Relaxed structures from a DFT study of an adlayer of CN on Ni/Si-terminated NiSi(111)

They can include metastable forms and reference structures, such as a clean host or a free molecule. Learned potentials proposed many of the starting structures, and made any amorphous part.

A slab (C6N6Ni42Si48), relaxed in rev-vdW-DF2 with the first 51 atoms held:
102
Lattice="12.2077 0 0 -3.6401 9.4845 0 0 0 25" pbc="T T F"
Si 10.925 0.632 6
Si 5.643 3.794 6
Si 0.36 6.955 6
Ni 10.224 2.833 6.214
Ni 4.942 5.995 6.214
Ni -0.341 9.156 6.214
Si 5.426 0.475 6.349
Si 0.144 3.637 6.349
Si 7.069 6.798 6.349
Si 1.746 1.488 6.425
Si 8.671 4.65 6.425
Si 3.389 7.811 6.425
Ni 3.874 2.291 6.56
Ni -1.409 5.453 6.56
Ni 5.516 8.614 6.56
Si 8.455 1.331 6.774
Si 3.172 4.492 6.774
Si -2.11 7.654 6.774
Ni 6.365 2.25 7.511
Ni 1.083 5.412 7.511
Ni 8.008 8.573 7.511
Ni -0.119 1.743 7.78
Ni 6.806 4.905 7.78
Ni 1.523 8.066 7.78
Si 9.998 2.662 8.517
Si 4.716 5.824 8.517
Si -0.567 8.985 8.517
Ni 2.372 1.702 8.731
Ni 9.297 4.863 8.731
Ni 4.015 8.025 8.731
Si 6.102 0.357 8.942
Si 4.499 2.505 8.866
Si 0.82 3.518 8.942
Si -0.783 5.667 8.866
Si 7.745 6.68 8.942
Si 6.142 8.828 8.866
Ni 8.229 1.16 9.077
Ni 2.947 4.321 9.077
Ni -2.336 7.483 9.077
Si 0.603 0.2 9.291
Si 7.528 3.361 9.291
Si 2.246 6.522 9.291
Ni 10.721 1.119 10.028
Ni 5.438 4.28 10.028
Ni 0.156 7.441 10.028
Ni 4.236 0.612 10.296
Ni -1.046 3.773 10.296
Ni 5.879 6.934 10.296
Si 2.147 1.531 11.033
Si 9.072 4.692 11.033
Si 3.789 7.854 11.033
Ni 6.714 0.558 11.335
Ni 1.431 3.72 11.336
Ni 8.356 6.882 11.334
Si 8.853 1.351 11.421
Si 5.205 2.379 11.43
Si 3.57 4.512 11.421
Si -0.078 5.541 11.432
Si -1.714 7.67 11.422
Si 6.848 8.702 11.431
Ni 0.388 0.015 11.617
Ni 7.314 3.173 11.612
Ni 2.031 6.337 11.614
Si -0.338 2.221 11.739
Si 6.586 5.382 11.744
Si 1.305 8.543 11.743
Ni 9.746 3.131 12.605
Ni 4.463 6.291 12.599
Ni -0.818 9.45 12.598
Ni 3.346 2.568 12.749
Ni 4.987 8.893 12.749
Ni -1.939 5.726 12.755
Si 1.347 3.068 13.736
Si 8.266 6.235 13.731
Si 2.987 9.394 13.738
Ni 5.664 2.564 13.78
Ni 0.383 5.725 13.779
Ni 7.308 8.887 13.78
Si 0.951 0.342 13.931
Si 7.863 3.501 13.925
Si 2.59 6.664 13.932
Si 9.531 1.162 14.014
Ni -0.583 1.959 13.956
Si 4.249 4.324 14.014
Ni 6.339 5.127 13.967
Si -1.033 7.485 14.013
Ni 1.059 8.285 13.964
Si 4.035 1.01 14.303
Si -1.234 4.17 14.303
Si 5.675 7.337 14.303
C 6.961 1.516 14.623
C 1.676 4.675 14.623
C 8.603 7.839 14.623
N 8.17 1.976 14.93
N 2.886 5.134 14.927
N -2.396 8.297 14.928
N 10.314 4.34 15.92
C 3.273 1.244 15.976
C 4.916 7.575 15.977
N 2.758 1.413 17.01
C 9.842 4.451 17.004
N 4.404 7.747 17.014

A slab (C7N7Ni42Si48), relaxed in rev-vdW-DF2 with the first 51 atoms held:
104
Lattice="12.2077 0 0 -3.6401 9.4845 0 0 0 25" pbc="T T F"
Si 10.925 0.632 6
Si 5.643 3.794 6
Si 0.36 6.955 6
Ni 10.224 2.833 6.214
Ni 4.942 5.995 6.214
Ni -0.341 9.156 6.214
Si 5.426 0.475 6.349
Si 0.144 3.637 6.349
Si 7.069 6.798 6.349
Si 1.746 1.488 6.425
Si 8.671 4.65 6.425
Si 3.389 7.811 6.425
Ni 3.874 2.291 6.56
Ni -1.409 5.453 6.56
Ni 5.516 8.614 6.56
Si 8.455 1.331 6.774
Si 3.172 4.492 6.774
Si -2.11 7.654 6.774
Ni 6.365 2.25 7.511
Ni 1.083 5.412 7.511
Ni 8.008 8.573 7.511
Ni -0.119 1.743 7.78
Ni 6.806 4.905 7.78
Ni 1.523 8.066 7.78
Si 9.998 2.662 8.517
Si 4.716 5.824 8.517
Si -0.567 8.985 8.517
Ni 2.372 1.702 8.731
Ni 9.297 4.863 8.731
Ni 4.015 8.025 8.731
Si 6.102 0.357 8.942
Si 4.499 2.505 8.866
Si 0.82 3.518 8.942
Si -0.783 5.667 8.866
Si 7.745 6.68 8.942
Si 6.142 8.828 8.866
Ni 8.229 1.16 9.077
Ni 2.947 4.321 9.077
Ni -2.336 7.483 9.077
Si 0.603 0.2 9.291
Si 7.528 3.361 9.291
Si 2.246 6.522 9.291
Ni 10.721 1.119 10.028
Ni 5.438 4.28 10.028
Ni 0.156 7.441 10.028
Ni 4.236 0.612 10.296
Ni -1.046 3.773 10.296
Ni 5.879 6.934 10.296
Si 2.147 1.531 11.033
Si 9.072 4.692 11.033
Si 3.789 7.854 11.033
Ni 6.718 0.559 11.334
Ni 1.428 3.712 11.349
Si 8.851 1.362 11.41
Si 5.205 2.38 11.433
Si 3.568 4.517 11.421
Si -0.076 5.537 11.433
Ni 8.352 6.888 11.351
Si -1.706 7.667 11.42
Si 6.835 8.712 11.382
Ni 7.313 3.177 11.616
Ni 2.031 6.339 11.617
Ni -3.245 9.481 11.584
Si 6.586 5.385 11.747
Si 1.306 8.545 11.741
Si -0.358 2.219 11.797
Ni 9.75 3.126 12.608
Ni 4.468 6.295 12.603
Ni -0.811 9.456 12.587
Ni 3.34 2.577 12.749
Ni -1.936 5.743 12.742
Ni 4.992 8.895 12.746
Si 1.335 3.1 13.729
Ni 7.325 8.842 13.656
Si 2.99 9.386 13.73
Ni 5.657 2.575 13.777
Ni 0.384 5.734 13.782
Si 8.284 6.225 13.753
Si 0.951 0.35 13.874
Si 7.871 3.499 13.933
Si 2.592 6.675 13.933
Si 9.533 1.139 14.038
Si 4.25 4.333 14.02
Ni 6.345 5.128 13.97
Si -1.043 7.495 14.026
Ni 1.053 8.291 13.963
Ni -0.598 1.982 14.106
Si 4.036 1.018 14.302
Si -1.274 4.215 14.324
Si 5.693 7.342 14.306
C 6.956 1.514 14.606
C 1.682 4.694 14.634
C 8.591 7.857 14.605
N 8.164 1.964 14.917
N 2.891 5.15 14.933
N -2.416 8.334 14.913
C 11.045 1.56 15.847
C 3.25 1.277 15.956
C 10.129 4.586 15.951
C 4.917 7.597 15.964
N 10.654 1.181 16.888
N 9.544 4.936 16.9
N 2.708 1.492 16.969
N 4.334 7.758 16.964

A slab (C7N7Ni42Si48), relaxed in rev-vdW-DF2 with the first 51 atoms held:
104
Lattice="12.2077 0 0 -3.6401 9.4845 0 0 0 25" pbc="T T F"
Si 10.925 0.632 6
Si 5.643 3.794 6
Si 0.36 6.955 6
Ni 10.224 2.833 6.214
Ni 4.942 5.995 6.214
Ni -0.341 9.156 6.214
Si 5.426 0.475 6.349
Si 0.144 3.637 6.349
Si 7.069 6.798 6.349
Si 1.746 1.488 6.425
Si 8.671 4.65 6.425
Si 3.389 7.811 6.425
Ni 3.874 2.291 6.56
Ni -1.409 5.453 6.56
Ni 5.516 8.614 6.56
Si 8.455 1.331 6.774
Si 3.172 4.492 6.774
Si -2.11 7.654 6.774
Ni 6.365 2.25 7.511
Ni 1.083 5.412 7.511
Ni 8.008 8.573 7.511
Ni -0.119 1.743 7.78
Ni 6.806 4.905 7.78
Ni 1.523 8.066 7.78
Si 9.998 2.662 8.517
Si 4.716 5.824 8.517
Si -0.567 8.985 8.517
Ni 2.372 1.702 8.731
Ni 9.297 4.863 8.731
Ni 4.015 8.025 8.731
Si 6.102 0.357 8.942
Si 4.499 2.505 8.866
Si 0.82 3.518 8.942
Si -0.783 5.667 8.866
Si 7.745 6.68 8.942
Si 6.142 8.828 8.866
Ni 8.229 1.16 9.077
Ni 2.947 4.321 9.077
Ni -2.336 7.483 9.077
Si 0.603 0.2 9.291
Si 7.528 3.361 9.291
Si 2.246 6.522 9.291
Ni 10.721 1.119 10.028
Ni 5.438 4.28 10.028
Ni 0.156 7.441 10.028
Ni 4.236 0.612 10.296
Ni -1.046 3.773 10.296
Ni 5.879 6.934 10.296
Si 2.147 1.531 11.033
Si 9.072 4.692 11.033
Si 3.789 7.854 11.033
Ni 1.435 3.721 11.334
Ni 8.353 6.873 11.348
Ni 6.71 0.565 11.351
Si 8.86 1.344 11.42
Si 5.192 2.389 11.382
Si 3.568 4.523 11.41
Si -0.078 5.541 11.433
Si -1.714 7.678 11.421
Si 6.849 8.699 11.433
Ni 0.389 0.016 11.617
Ni 7.32 3.158 11.584
Ni 2.031 6.339 11.616
Si -0.336 2.221 11.741
Si 1.304 8.546 11.747
Si 6.567 5.38 11.797
Ni 9.754 3.133 12.587
Ni 4.467 6.288 12.608
Ni -0.814 9.456 12.602
Ni 3.349 2.572 12.747
Ni -1.942 5.738 12.749
Ni 4.989 8.904 12.742
Ni 5.682 2.518 13.656
Si 1.346 3.063 13.73
Si 8.26 6.26 13.729
Ni 0.374 5.735 13.778
Ni 7.309 8.895 13.783
Si 3.001 9.387 13.752
Si 0.95 0.351 13.933
Si 7.876 3.511 13.875
Si 2.59 6.66 13.933
Si 9.523 1.171 14.027
Ni -0.589 1.967 13.963
Si 4.25 4.301 14.037
Si -1.032 7.494 14.02
Ni 1.063 8.288 13.969
Ni 6.327 5.143 14.105
Si 4.05 1.018 14.305
Si -1.247 4.178 14.302
Si 5.652 7.376 14.324
C 6.948 1.534 14.605
C 1.673 4.676 14.607
C 8.608 7.855 14.634
N 8.149 2.01 14.913
N 2.881 5.125 14.917
N -2.391 8.311 14.933
C 5.763 4.721 15.847
C 3.274 1.263 15.965
C 10.179 4.435 15.959
C 4.844 7.744 15.951
N 5.378 4.342 16.889
N 4.258 8.088 16.901
N 2.689 1.411 16.966
N 9.641 4.647 16.974

A slab (C7N7Ni42Si48), relaxed in rev-vdW-DF2 with the first 51 atoms held:
104
Lattice="12.2077 0 0 -3.6401 9.4845 0 0 0 25" pbc="T T F"
Si 10.925 0.632 6
Si 5.643 3.794 6
Si 0.36 6.955 6
Ni 10.224 2.833 6.214
Ni 4.942 5.995 6.214
Ni -0.341 9.156 6.214
Si 5.426 0.475 6.349
Si 0.144 3.637 6.349
Si 7.069 6.798 6.349
Si 1.746 1.488 6.425
Si 8.671 4.65 6.425
Si 3.389 7.811 6.425
Ni 3.874 2.291 6.56
Ni -1.409 5.453 6.56
Ni 5.516 8.614 6.56
Si 8.455 1.331 6.774
Si 3.172 4.492 6.774
Si -2.11 7.654 6.774
Ni 6.365 2.25 7.511
Ni 1.083 5.412 7.511
Ni 8.008 8.573 7.511
Ni -0.119 1.743 7.78
Ni 6.806 4.905 7.78
Ni 1.523 8.066 7.78
Si 9.998 2.662 8.517
Si 4.716 5.824 8.517
Si -0.567 8.985 8.517
Ni 2.372 1.702 8.731
Ni 9.297 4.863 8.731
Ni 4.015 8.025 8.731
Si 6.102 0.357 8.942
Si 4.499 2.505 8.866
Si 0.82 3.518 8.942
Si -0.783 5.667 8.866
Si 7.745 6.68 8.942
Si 6.142 8.828 8.866
Ni 8.229 1.16 9.077
Ni 2.947 4.321 9.077
Ni -2.336 7.483 9.077
Si 0.603 0.2 9.291
Si 7.528 3.361 9.291
Si 2.246 6.522 9.291
Ni 10.721 1.119 10.028
Ni 5.438 4.28 10.028
Ni 0.156 7.441 10.028
Ni 4.236 0.612 10.296
Ni -1.046 3.773 10.296
Ni 5.879 6.934 10.296
Si 2.147 1.531 11.033
Si 9.072 4.692 11.033
Si 3.789 7.854 11.033
Ni 6.718 0.559 11.334
Ni 1.428 3.712 11.349
Si 8.851 1.361 11.41
Si 5.204 2.379 11.433
Si 3.568 4.516 11.421
Si -0.076 5.537 11.432
Ni 8.352 6.888 11.351
Si -1.706 7.666 11.419
Si 6.836 8.712 11.382
Ni 7.313 3.177 11.616
Ni 2.032 6.339 11.618
Ni -3.245 9.481 11.584
Si 6.587 5.385 11.746
Si 1.307 8.544 11.74
Si -0.358 2.218 11.797
Ni 9.75 3.126 12.608
Ni 4.469 6.294 12.602
Ni -0.811 9.455 12.586
Ni -1.935 5.742 12.741
Ni 4.992 8.894 12.746
Ni 3.34 2.576 12.75
Si 1.334 3.099 13.729
Ni 7.325 8.841 13.656
Si 2.99 9.385 13.73
Ni 5.656 2.573 13.779
Ni 0.385 5.732 13.782
Si 8.284 6.224 13.752
Si 0.952 0.349 13.874
Si 7.872 3.497 13.933
Si 2.594 6.674 13.933
Si 9.533 1.138 14.037
Si 4.251 4.332 14.02
Ni 6.346 5.126 13.968
Si -1.042 7.494 14.025
Ni 1.054 8.288 13.961
Ni -0.598 1.981 14.106
Si 4.037 1.015 14.301
Si -1.274 4.214 14.324
Si 5.694 7.34 14.304
C 6.956 1.512 14.606
C 1.683 4.693 14.635
C 8.591 7.855 14.604
N 8.164 1.963 14.917
N 2.892 5.149 14.933
N -2.415 8.332 14.912
C 11.045 1.559 15.848
C 10.125 4.584 15.95
C 3.253 1.257 15.959
C 4.919 7.581 15.966
N 10.655 1.18 16.888
N 9.536 4.931 16.897
N 2.712 1.453 16.976
N 4.337 7.725 16.968

A slab (C8N8Ni42Si48), relaxed in rev-vdW-DF2 with the first 51 atoms held:
106
Lattice="12.2077 0 0 -3.6401 9.4845 0 0 0 25" pbc="T T F"
Si 10.925 0.632 6
Si 5.643 3.794 6
Si 0.36 6.955 6
Ni 10.224 2.833 6.214
Ni 4.942 5.995 6.214
Ni -0.341 9.156 6.214
Si 5.426 0.475 6.349
Si 0.144 3.637 6.349
Si 7.069 6.798 6.349
Si 1.746 1.488 6.425
Si 8.671 4.65 6.425
Si 3.389 7.811 6.425
Ni 3.874 2.291 6.56
Ni -1.409 5.453 6.56
Ni 5.516 8.614 6.56
Si 8.455 1.331 6.774
Si 3.172 4.492 6.774
Si -2.11 7.654 6.774
Ni 6.365 2.25 7.511
Ni 1.083 5.412 7.511
Ni 8.008 8.573 7.511
Ni -0.119 1.743 7.78
Ni 6.806 4.905 7.78
Ni 1.523 8.066 7.78
Si 9.998 2.662 8.517
Si 4.716 5.824 8.517
Si -0.567 8.985 8.517
Ni 2.372 1.702 8.731
Ni 9.297 4.863 8.731
Ni 4.015 8.025 8.731
Si 6.102 0.357 8.942
Si 4.499 2.505 8.866
Si 0.82 3.518 8.942
Si -0.783 5.667 8.866
Si 7.745 6.68 8.942
Si 6.142 8.828 8.866
Ni 8.229 1.16 9.077
Ni 2.947 4.321 9.077
Ni -2.336 7.483 9.077
Si 0.603 0.2 9.291
Si 7.528 3.361 9.291
Si 2.246 6.522 9.291
Ni 10.721 1.119 10.028
Ni 5.438 4.28 10.028
Ni 0.156 7.441 10.028
Ni 4.236 0.612 10.296
Ni -1.046 3.773 10.296
Ni 5.879 6.934 10.296
Si 2.147 1.531 11.033
Si 9.072 4.692 11.033
Si 3.789 7.854 11.033
Ni 6.713 0.549 11.346
Si 8.849 1.366 11.41
Si 5.204 2.376 11.438
Ni 1.422 3.719 11.363
Si 3.574 4.511 11.418
Si -0.092 5.548 11.385
Ni 8.355 6.889 11.351
Si -1.708 7.677 11.411
Si 6.832 8.713 11.384
Ni 7.313 3.177 11.616
Ni 2.038 6.321 11.586
Ni -3.247 9.483 11.586
Si 6.588 5.385 11.746
Si -0.359 2.221 11.799
Si 1.284 8.541 11.794
Ni 9.751 3.13 12.611
Ni 4.474 6.299 12.59
Ni -0.809 9.452 12.596
Ni 3.338 2.591 12.742
Ni -1.934 5.747 12.744
Ni 4.984 8.906 12.75
Si 1.346 3.094 13.748
Ni 0.4 5.683 13.657
Si 8.284 6.221 13.748
Ni 7.312 8.85 13.653
Si 2.978 9.416 13.724
Ni 5.648 2.586 13.786
Si 0.951 0.346 13.875
Si 7.868 3.509 13.931
Si 2.592 6.683 13.875
Si 4.237 4.347 14.03
Ni 6.337 5.135 13.968
Si 9.531 1.144 14.063
Ni -0.596 1.981 14.102
Si -1.044 7.469 14.066
Ni 1.038 8.311 14.1
Si 4.004 1.058 14.323
Si -1.259 4.215 14.325
Si 5.689 7.347 14.306
C 6.952 1.533 14.618
C 1.668 4.713 14.621
C 8.581 7.857 14.592
N 8.16 1.982 14.923
N 2.87 5.189 14.92
N -2.427 8.328 14.905
C 11.01 1.526 15.825
C 0.438 7.876 15.828
C 3.168 1.429 15.932
C 10.12 4.576 15.939
C 4.885 7.61 15.947
N 10.587 1.117 16.843
N 2.561 1.793 16.862
N 9.462 4.872 16.857
N 0.023 7.484 16.855
N 4.275 7.79 16.927

A slab (C8N8Ni42Si48), relaxed in rev-vdW-DF2 with the first 51 atoms held:
106
Lattice="12.2077 0 0 -3.6401 9.4845 0 0 0 25" pbc="T T F"
Si 10.925 0.632 6
Si 5.643 3.794 6
Si 0.36 6.955 6
Ni 10.224 2.833 6.214
Ni 4.942 5.995 6.214
Ni -0.341 9.156 6.214
Si 5.426 0.475 6.349
Si 0.144 3.637 6.349
Si 7.069 6.798 6.349
Si 1.746 1.488 6.425
Si 8.671 4.65 6.425
Si 3.389 7.811 6.425
Ni 3.874 2.291 6.56
Ni -1.409 5.453 6.56
Ni 5.516 8.614 6.56
Si 8.455 1.331 6.774
Si 3.172 4.492 6.774
Si -2.11 7.654 6.774
Ni 6.365 2.25 7.511
Ni 1.083 5.412 7.511
Ni 8.008 8.573 7.511
Ni -0.119 1.743 7.78
Ni 6.806 4.905 7.78
Ni 1.523 8.066 7.78
Si 9.998 2.662 8.517
Si 4.716 5.824 8.517
Si -0.567 8.985 8.517
Ni 2.372 1.702 8.731
Ni 9.297 4.863 8.731
Ni 4.015 8.025 8.731
Si 6.102 0.357 8.942
Si 4.499 2.505 8.866
Si 0.82 3.518 8.942
Si -0.783 5.667 8.866
Si 7.745 6.68 8.942
Si 6.142 8.828 8.866
Ni 8.229 1.16 9.077
Ni 2.947 4.321 9.077
Ni -2.336 7.483 9.077
Si 0.603 0.2 9.291
Si 7.528 3.361 9.291
Si 2.246 6.522 9.291
Ni 10.721 1.119 10.028
Ni 5.438 4.28 10.028
Ni 0.156 7.441 10.028
Ni 4.236 0.612 10.296
Ni -1.046 3.773 10.296
Ni 5.879 6.934 10.296
Si 2.147 1.531 11.033
Si 9.072 4.692 11.033
Si 3.789 7.854 11.033
Ni 1.431 3.711 11.345
Ni 6.713 0.566 11.35
Si 8.857 1.354 11.411
Si 5.19 2.39 11.383
Si 3.566 4.527 11.41
Si -0.078 5.538 11.438
Ni 8.347 6.88 11.364
Si -1.708 7.672 11.418
Si 6.833 8.71 11.385
Ni 7.319 3.16 11.586
Ni 2.031 6.338 11.616
Ni -3.245 9.482 11.586
Si 1.305 8.546 11.746
Si -0.358 2.219 11.794
Si 6.566 5.383 11.799
Ni 9.756 3.13 12.596
Ni 4.468 6.291 12.611
Ni -0.809 9.461 12.59
Ni 3.341 2.583 12.749
Ni -1.946 5.753 12.742
Ni 4.991 8.908 12.744
Ni 5.67 2.527 13.652
Si 1.337 3.091 13.724
Si 8.271 6.255 13.749
Ni 7.325 8.844 13.657
Si 3.002 9.382 13.748
Ni 0.365 5.748 13.786
Si 0.948 0.359 13.875
Si 7.876 3.508 13.875
Si 2.584 6.67 13.931
Si -1.046 7.509 14.03
Ni 1.054 8.297 13.968
Si 9.521 1.147 14.065
Ni -0.605 1.989 14.1
Si 4.248 4.306 14.062
Ni 6.329 5.142 14.102
Si 4.046 1.024 14.305
Si -1.279 4.219 14.324
Si 5.666 7.377 14.325
C 6.939 1.534 14.592
C 1.668 4.694 14.617
C 8.592 7.875 14.621
N 8.139 2.005 14.904
N 2.876 5.143 14.922
N -2.413 8.351 14.92
C 11.005 1.554 15.829
C 5.726 4.686 15.825
C 3.241 1.286 15.946
C 10.091 4.591 15.932
C 4.839 7.738 15.94
N 5.304 4.276 16.842
N 10.594 1.164 16.858
N 2.631 1.462 16.927
N 9.483 4.954 16.861
N 4.183 8.034 16.86

A slab (C8N8Ni42Si48), relaxed in rev-vdW-DF2 with the first 51 atoms held:
106
Lattice="12.2077 0 0 -3.6401 9.4845 0 0 0 25" pbc="T T F"
Si 10.925 0.632 6
Si 5.643 3.794 6
Si 0.36 6.955 6
Ni 10.224 2.833 6.214
Ni 4.942 5.995 6.214
Ni -0.341 9.156 6.214
Si 5.426 0.475 6.349
Si 0.144 3.637 6.349
Si 7.069 6.798 6.349
Si 1.746 1.488 6.425
Si 8.671 4.65 6.425
Si 3.389 7.811 6.425
Ni 3.874 2.291 6.56
Ni -1.409 5.453 6.56
Ni 5.516 8.614 6.56
Si 8.455 1.331 6.774
Si 3.172 4.492 6.774
Si -2.11 7.654 6.774
Ni 6.365 2.25 7.511
Ni 1.083 5.412 7.511
Ni 8.008 8.573 7.511
Ni -0.119 1.743 7.78
Ni 6.806 4.905 7.78
Ni 1.523 8.066 7.78
Si 9.998 2.662 8.517
Si 4.716 5.824 8.517
Si -0.567 8.985 8.517
Ni 2.372 1.702 8.731
Ni 9.297 4.863 8.731
Ni 4.015 8.025 8.731
Si 6.102 0.357 8.942
Si 4.499 2.505 8.866
Si 0.82 3.518 8.942
Si -0.783 5.667 8.866
Si 7.745 6.68 8.942
Si 6.142 8.828 8.866
Ni 8.229 1.16 9.077
Ni 2.947 4.321 9.077
Ni -2.336 7.483 9.077
Si 0.603 0.2 9.291
Si 7.528 3.361 9.291
Si 2.246 6.522 9.291
Ni 10.721 1.119 10.028
Ni 5.438 4.28 10.028
Ni 0.156 7.441 10.028
Ni 4.236 0.612 10.296
Ni -1.046 3.773 10.296
Ni 5.879 6.934 10.296
Si 2.147 1.531 11.033
Si 9.072 4.692 11.033
Si 3.789 7.854 11.033
Ni 6.712 0.566 11.35
Ni 1.43 3.711 11.346
Si 8.857 1.354 11.411
Si 5.189 2.39 11.384
Si 3.566 4.527 11.411
Si -0.079 5.538 11.438
Ni 8.347 6.88 11.364
Si -1.709 7.672 11.418
Si 6.833 8.71 11.386
Ni 7.318 3.16 11.586
Ni 2.031 6.338 11.616
Ni -3.245 9.483 11.586
Si 1.305 8.547 11.745
Si -0.359 2.218 11.794
Si 6.566 5.383 11.8
Ni 9.755 3.13 12.596
Ni 4.468 6.291 12.611
Ni -0.81 9.461 12.589
Ni 3.34 2.583 12.75
Ni -1.946 5.753 12.742
Ni 4.991 8.909 12.744
Ni 5.667 2.527 13.654
Si 1.335 3.093 13.725
Si 8.271 6.255 13.748
Ni 7.324 8.844 13.657
Si 3.001 9.382 13.748
Ni 0.365 5.748 13.784
Si 0.949 0.36 13.875
Si 7.874 3.508 13.875
Si 2.584 6.671 13.931
Si -1.046 7.509 14.03
Ni 1.054 8.297 13.968
Si 9.52 1.146 14.068
Ni -0.606 1.988 14.1
Si 4.248 4.307 14.063
Ni 6.329 5.143 14.103
Si 4.044 1.024 14.306
Si -1.279 4.22 14.323
Si 5.664 7.378 14.326
C 6.937 1.534 14.592
C 1.668 4.695 14.618
C 8.592 7.875 14.621
N 8.136 2.005 14.904
N 2.876 5.144 14.923
N -2.413 8.351 14.919
C 10.997 1.549 15.826
C 5.727 4.688 15.826
C 3.232 1.283 15.945
C 10.101 4.593 15.936
C 4.827 7.738 15.936
N 5.306 4.28 16.844
N 4.162 8.034 16.849
N 10.58 1.155 16.851
N 2.614 1.457 16.921
N 9.504 4.959 16.871

A slab (C8N8Ni42Si48), relaxed in rev-vdW-DF2 with the first 51 atoms held:
106
Lattice="12.2077 0 0 -3.6401 9.4845 0 0 0 25" pbc="T T F"
Si 10.925 0.632 6
Si 5.643 3.794 6
Si 0.36 6.955 6
Ni 10.224 2.833 6.214
Ni 4.942 5.995 6.214
Ni -0.341 9.156 6.214
Si 5.426 0.475 6.349
Si 0.144 3.637 6.349
Si 7.069 6.798 6.349
Si 1.746 1.488 6.425
Si 8.671 4.65 6.425
Si 3.389 7.811 6.425
Ni 3.874 2.291 6.56
Ni -1.409 5.453 6.56
Ni 5.516 8.614 6.56
Si 8.455 1.331 6.774
Si 3.172 4.492 6.774
Si -2.11 7.654 6.774
Ni 6.365 2.25 7.511
Ni 1.083 5.412 7.511
Ni 8.008 8.573 7.511
Ni -0.119 1.743 7.78
Ni 6.806 4.905 7.78
Ni 1.523 8.066 7.78
Si 9.998 2.662 8.517
Si 4.716 5.824 8.517
Si -0.567 8.985 8.517
Ni 2.372 1.702 8.731
Ni 9.297 4.863 8.731
Ni 4.015 8.025 8.731
Si 6.102 0.357 8.942
Si 4.499 2.505 8.866
Si 0.82 3.518 8.942
Si -0.783 5.667 8.866
Si 7.745 6.68 8.942
Si 6.142 8.828 8.866
Ni 8.229 1.16 9.077
Ni 2.947 4.321 9.077
Ni -2.336 7.483 9.077
Si 0.603 0.2 9.291
Si 7.528 3.361 9.291
Si 2.246 6.522 9.291
Ni 10.721 1.119 10.028
Ni 5.438 4.28 10.028
Ni 0.156 7.441 10.028
Ni 4.236 0.612 10.296
Ni -1.046 3.773 10.296
Ni 5.879 6.934 10.296
Si 2.147 1.531 11.033
Si 9.072 4.692 11.033
Si 3.789 7.854 11.033
Ni 6.698 0.564 11.373
Si 8.855 1.348 11.415
Si 5.174 2.392 11.371
Ni 1.438 3.727 11.35
Si 3.581 4.513 11.426
Si -0.097 5.551 11.38
Ni 8.342 6.867 11.366
Si -1.722 7.691 11.409
Si 6.845 8.703 11.431
Ni 0.388 0.017 11.618
Ni 7.319 3.161 11.575
Ni 2.04 6.313 11.587
Si -0.327 2.226 11.74
Si 6.543 5.372 11.806
Si 1.285 8.54 11.798
Ni 9.769 3.134 12.575
Ni 4.465 6.286 12.609
Ni -0.812 9.457 12.609
Ni -1.96 5.758 12.746
Ni 4.982 8.92 12.741
Ni 3.356 2.601 12.774
Ni 5.729 2.495 13.598
Ni 0.348 5.717 13.64
Si 1.359 3.059 13.747
Si 7.899 3.508 13.847
Si 8.259 6.271 13.752
Ni 7.308 8.91 13.771
Si 2.995 9.422 13.754
Si 0.95 0.356 13.927
Si 2.576 6.669 13.866
Si 9.528 1.179 14.024
Ni -0.586 1.974 13.958
Ni 6.34 5.138 14.085
Si -1.038 7.488 14.061
Ni 1.047 8.311 14.101
Si 4.045 1.056 14.313
Si -1.244 4.193 14.293
Si 4.213 4.215 14.266
Si 5.658 7.385 14.286
C 6.965 1.559 14.624
C 1.593 4.713 14.575
C 8.604 7.873 14.636
N 8.172 2.031 14.919
N 2.786 5.181 14.905
N -2.396 8.326 14.939
C 5.298 4.393 15.821
C 0.474 7.886 15.841
C 4.883 7.667 15.943
C 3.298 1.462 15.959
C 10.249 4.398 15.979
N 6.281 4.765 16.367
N 2.744 1.825 16.921
N 0.077 7.509 16.879
N 4.312 7.924 16.929
N 9.764 4.514 17.035
